Relaxed crystal structures

BiVSiO6 (P-6c2), relaxed in r2SCAN+rVV10:
{"group": "P-6c2", "cell": {"a": 4.852, "c": 11.585}, "sites": [["Bi", "2b", 0, 0, 0.25], ["V", "2c", "1/3", "2/3", 0], ["Si", "2a", 0, 0, 0], ["O", "12l", 0.0509, 0.3199, 0.0903]]}

BiVSiO6 (P21/c), relaxed in r2SCAN+rVV10:
{"group": "P2_1/n", "cell": {"a": 10.811, "b": 9.387, "c": 5.556, "beta": 111.16}, "sites": [["Bi", "4e", 0.0258, 0.8657, 0.2487], ["Si", "4e", 0.273, 0.1095, 0.2938], ["V", "4e", 0.296, 0.9462, 0.8104], ["O", "4e", 0.1148, 0.0693, 0.1775], ["O", "4e", 0.3002, 0.2777, 0.3023], ["O", "4e", 0.3453, 0.0425, 0.1027], ["O", "4e", 0.1279, 0.9376, 0.6731], ["O", "4e", 0.3594, 0.7864, 0.8469], ["O", "4e", 0.3432, 1.0373, 0.5793]]}

BiVSiO6 (Pc), relaxed in r2SCAN+rVV10:
{"group": "Pc", "cell": {"a": 5.577, "b": 10.299, "c": 4.836, "beta": 82.7}, "sites": [["V", "2a", 0, 0.1708, 0], ["Bi", "2a", 0.5503, 0.1483, 0.5625], ["Si", "2a", 0.3099, 0.414, 0.8697], ["O", "2a", 0.0691, 0.3237, 0.8485], ["O", "2a", 0.9333, 0.1889, 0.3447], ["O", "2a", 0.2586, 0.0865, -0.0674], ["O", "2a", 0.7572, 0.0883, 0.8828], ["O", "2a", 0.5438, 0.3297, 0.7564], ["O", "2a", 0.3016, 0.4519, 0.1964]]}

BiVSiO6 (Pc), relaxed in r2SCAN+rVV10:
{"group": "Pc", "cell": {"a": 5.062, "b": 37.259, "c": 5.13, "beta": 89.91}, "sites": [["V", "2a", 0, 0.0386, 0.5], ["Bi", "2a", 0.5001, 0.0384, -0.0002], ["O", "2a", 0.1388, 0.0632, 0.7465], ["O", "2a", 0.8618, 0.0632, 0.2531], ["O", "2a", 0.748, 0.014, 0.6415], ["O", "2a", 0.2516, 0.0139, 0.3587], ["V", "2a", 0.5013, 0.1172, 0.5004], ["Bi", "2a", 0.0006, 0.1174, 0.0006], ["O", "2a", 0.2507, 0.142, 0.6429], ["O", "2a", 0.7549, 0.1417, 0.359], ["O", "2a", 0.638, 0.0924, 0.7461], ["O", "2a", 0.3622, 0.0927, 0.2537], ["V", "2a", 0.5005, 0.1938, 0.0037], ["Bi", "2a", 0.0035, 0.1937, 0.4987], ["O", "2a", 0.6342, 0.2174, 0.2528], ["O", "2a", 0.3601, 0.2196, 0.7642], ["O", "2a", 0.2438, 0.1693, 0.1443], ["O", "2a", 0.7521, 0.1695, 0.8569], ["V", "2a", 0.0351, 0.274, -0.0042], ["Bi", "2a", 0.5372, 0.275, 0.5418], ["O", "2a", 0.8303, 0.3076, 0.1234], ["O", "2a", 0.3132, 0.2932, 0.879], ["O", "2a", 0.1205, 0.2493, 0.254], ["O", "2a", 0.8559, 0.2496, 0.7641], ["O", "2a", 0.7808, 0.3223, 0.6053], ["Si", "2a", 0.8693, 0.3405, 0.3373], ["O", "2a", 0.1786, 0.3521, 0.3267], ["O", "2a", 0.6788, 0.3735, 0.2559], ["Si", "2a", 0.3717, 0.3855, 0.2499], ["O", "2a", 0.3231, 0.4173, 0.4579], ["O", "2a", 0.3066, 0.3989, 0.9584], ["Si", "2a", 0.2649, 0.4309, 0.7511], ["O", "2a", 0.4619, 0.4639, 0.8129], ["O", "2a", 0.9619, 0.4441, 0.7711], ["Si", "2a", 0.7653, 0.4771, 0.8333], ["O", "2a", 0.8184, 0.491, 0.1265]]}

BiVSiO6 (P1), relaxed in r2SCAN+rVV10:
{"group": "P1", "cell": {"a": 5.268, "b": 34.721, "c": 4.996, "alpha": 90.43, "beta": 92.05, "gamma": 88.36}, "sites": [["V", "1a", 0.995, 0.0413, 0.499], ["V", "1a", 0.4797, 0.126, 0.5035], ["V", "1a", 0.4673, 0.2063, 0.9937], ["V", "1a", 0.9844, 0.2948, 1.0111], ["V", "1a", 0.0073, 0.7068, 0.4807], ["V", "1a", 0.5356, 0.7954, 0.5052], ["V", "1a", 0.5258, 0.8753, -0.0079], ["V", "1a", 0.0095, 0.96, -0.0037], ["Bi", "1a", 0.4945, 0.0428, 0.9996], ["Bi", "1a", 0.9734, 0.1248, 1.0013], ["Bi", "1a", 0.9764, 0.2083, 0.4975], ["Bi", "1a", 0.4247, 0.2927, 0.4997], ["Bi", "1a", 0.5835, 0.7077, -0.0212], ["Bi", "1a", 0.0276, 0.7935, -0.0064], ["Bi", "1a", 0.0327, 0.8766, 0.4944], ["Bi", "1a", 0.5103, 0.9589, 0.4954], ["Si", "1a", 0.6788, 0.3748, 0.9371], ["Si", "1a", 0.3486, 0.3819, 0.4068], ["Si", "1a", 0.0047, 0.4354, 0.7376], ["Si", "1a", 0.6552, 0.4937, 0.4588], ["Si", "1a", 0.3307, 0.5021, 0.9481], ["Si", "1a", 0.9868, 0.5576, 0.2618], ["Si", "1a", 0.6359, 0.6157, 0.9618], ["Si", "1a", 0.3066, 0.6217, 0.4434], ["O", "1a", 0.7546, 0.0163, 0.6384], ["O", "1a", 0.244, 0.016, 0.3584], ["O", "1a", 0.1295, 0.0687, 0.7518], ["O", "1a", 0.8507, 0.0687, 0.2475], ["O", "1a", 0.6238, 0.0986, 0.7571], ["O", "1a", 0.3469, 0.0983, 0.2536], ["O", "1a", 0.2277, 0.1516, 0.639], ["O", "1a", 0.7166, 0.1507, 0.358], ["O", "1a", 0.2117, 0.1843, 0.1412], ["O", "1a", 0.7121, 0.1795, 0.8589], ["O", "1a", 0.6001, 0.2343, 0.2348], ["O", "1a", 0.3358, 0.2333, 0.7312], ["O", "1a", 0.0839, 0.2682, 0.2991], ["O", "1a", 0.8454, 0.2652, 0.7948], ["O", "1a", 0.2462, 0.31, 0.8699], ["O", "1a", 0.7473, 0.3318, 0.0541], ["O", "1a", 0.1936, 0.3431, 0.365], ["O", "1a", 0.5747, 0.3693, 0.6297], ["O", "1a", 0.4761, 0.3948, 0.1309], ["O", "1a", 0.9272, 0.4008, 0.9305], ["O", "1a", 0.2005, 0.4195, 0.5198], ["O", "1a", 0.7561, 0.4526, 0.5766], ["O", "1a", 0.1223, 0.4692, 0.9199], ["O", "1a", 0.5502, 0.4865, 0.1565], ["O", "1a", 0.4421, 0.5108, 0.6573], ["O", "1a", 0.8811, 0.524, 0.4456], ["O", "1a", 0.2081, 0.5408, 0.0743], ["O", "1a", 0.7701, 0.5756, 0.0593], ["O", "1a", 0.0904, 0.5902, 0.4685], ["O", "1a", 0.5423, 0.6114, 0.6484], ["O", "1a", 0.3799, 0.6224, 0.133], ["O", "1a", 0.8002, 0.6535, 1.0185], ["O", "1a", 0.2054, 0.6653, 0.5115], ["O", "1a", 0.7115, 0.6972, 0.5731], ["O", "1a", 0.9416, 0.7283, 0.166], ["O", "1a", 0.1431, 0.7378, 0.6872], ["O", "1a", 0.4112, 0.7666, 0.2679], ["O", "1a", 0.6629, 0.7693, 0.7766], ["O", "1a", 0.7939, 0.8165, 0.3572], ["O", "1a", 0.2863, 0.8221, 0.6384], ["O", "1a", 0.7801, 0.8495, 0.8584], ["O", "1a", 0.291, 0.8503, 0.14], ["O", "1a", 0.3811, 0.9024, 0.7374], ["O", "1a", 0.6569, 0.9032, 0.2398], ["O", "1a", 0.8751, 0.9326, 0.7434], ["O", "1a", 0.1543, 0.9326, 0.2473], ["O", "1a", 0.2497, 0.985, 0.8568], ["O", "1a", 0.7606, 0.9853, 0.1374]]}

BiVSiO6 (P-1), relaxed in r2SCAN+rVV10:
{"group": "P-1", "cell": {"a": 7.282, "b": 6.407, "c": 6.208, "alpha": 111.03, "beta": 110.64, "gamma": 89.16}, "sites": [["Bi", "2i", 0.2185, 0.7409, 0.7088], ["V", "2i", 0.2471, 0.3157, 0.1032], ["Si", "2i", 0.1953, 0.8423, 0.236], ["O", "2i", 0.217, 0.5846, 0.0648], ["O", "2i", 0.2532, 0.9861, 0.0956], ["O", "2i", 0.317, 0.9132, 0.5283], ["O", "2i", 0.9573, 0.8371, 0.1946], ["O", "2i", 0.2086, 0.3868, 0.3661], ["O", "2i", 0.4836, 0.3031, 0.1183]]}

BiVSiO6 (P21/c), relaxed in r2SCAN+rVV10:
{"group": "P2_1/c", "cell": {"a": 10.263, "b": 9.575, "c": 5.481, "beta": 109.83}, "sites": [["Bi", "4e", 0.2422, 0.6147, 0.2669], ["Si", "4e", 0.043, 0.3232, 0.2494], ["V", "4e", 0.5761, 0.823, 0.3173], ["O", "4e", 0.8727, 0.3011, 0.1307], ["O", "4e", 0.0798, 0.4864, 0.2861], ["O", "4e", 0.1015, 0.2422, 0.5286], ["O", "4e", 0.4037, 0.8184, 0.2097], ["O", "4e", 0.6329, 0.9731, 0.4542], ["O", "4e", 0.6316, 0.6811, 0.5437]]}

BiVSiO6 (Pc), relaxed in r2SCAN+rVV10:
{"group": "Pc", "cell": {"a": 5.158, "b": 37.609, "c": 4.992, "beta": 90.55}, "sites": [["V", "2a", 0, 0.039, 0.5], ["Bi", "2a", 0.5002, 0.0397, 0], ["O", "2a", 0.1423, 0.0639, 0.7537], ["O", "2a", 0.8586, 0.0639, 0.2457], ["O", "2a", 0.7545, 0.0149, 0.6382], ["O", "2a", 0.2451, 0.0148, 0.3621], ["V", "2a", 0.5003, 0.1159, 0.5006], ["Bi", "2a", -0.0003, 0.1152, -0.0008], ["O", "2a", 0.255, 0.1401, 0.636], ["O", "2a", 0.7448, 0.1402, 0.3641], ["O", "2a", 0.6428, 0.091, 0.7551], ["O", "2a", 0.3583, 0.0913, 0.2444], ["V", "2a", 0.501, 0.1944, 0.0043], ["Bi", "2a", 0.0022, 0.1961, 0.492], ["O", "2a", 0.638, 0.2175, 0.2661], ["O", "2a", 0.3606, 0.2194, 0.7383], ["O", "2a", 0.2463, 0.1711, 0.1338], ["O", "2a", 0.7369, 0.1694, 0.8686], ["Si", "2a", 0.0334, 0.2686, -0.0049], ["Bi", "2a", 0.4992, 0.2681, 0.5443], ["O", "2a", 0.8325, 0.3001, 0.1182], ["O", "2a", 0.2681, 0.2899, 0.8572], ["O", "2a", 0.1363, 0.2471, 0.2598], ["O", "2a", 0.8501, 0.2469, 0.7825], ["O", "2a", 0.781, 0.3332, 0.5806], ["V", "2a", 0.8698, 0.3405, 0.2799], ["O", "2a", 0.1975, 0.3538, 0.2669], ["O", "2a", 0.6709, 0.3745, 0.1479], ["Si", "2a", 0.3692, 0.3867, 0.1545], ["O", "2a", 0.3238, 0.4202, 0.3513], ["O", "2a", 0.2909, 0.398, 0.8533], ["Si", "2a", 0.2668, 0.432, 0.6563], ["O", "2a", 0.4748, 0.4625, 0.7333], ["O", "2a", 0.9741, 0.4467, 0.6805], ["Si", "2a", 0.7685, 0.477, 0.7612], ["O", "2a", 0.8119, 0.4889, 0.0694]]}

BiVSiO6 (P21/c), relaxed in r2SCAN+rVV10:
{"group": "P2_1/c", "cell": {"a": 14.13, "b": 8.035, "c": 8.749, "beta": 107.93}, "sites": [["Bi", "4e", 0.1754, 0.1773, 0.1483], ["Bi", "4e", 0.1866, 0.6909, 0.9382], ["V", "4e", 0.0343, 0.5237, 0.2429], ["V", "4e", 0.3264, 0.0545, 0.8549], ["Si", "4e", 0.3807, 0.5885, 0.8232], ["Si", "4e", 0.4977, 0.7058, 0.1559], ["O", "4e", 0.0526, 0.1413, 0.6326], ["O", "4e", 0.0859, 0.4973, 0.4416], ["O", "4e", 0.0943, 0.6978, 0.2069], ["O", "4e", 0.0953, 0.0516, 0.3039], ["O", "4e", 0.2602, 0.5882, 0.7717], ["O", "4e", 0.2612, 0.2159, 0.8985], ["O", "4e", 0.2702, 0.0309, 0.6583], ["O", "4e", 0.3041, 0.6144, 0.457], ["O", "4e", 0.4109, 0.0827, 0.2505], ["O", "4e", 0.4238, 0.5926, 0.0166], ["O", "4e", 0.43, 0.749, 0.768], ["O", "4e", 0.4527, 0.1299, 0.8937]]}
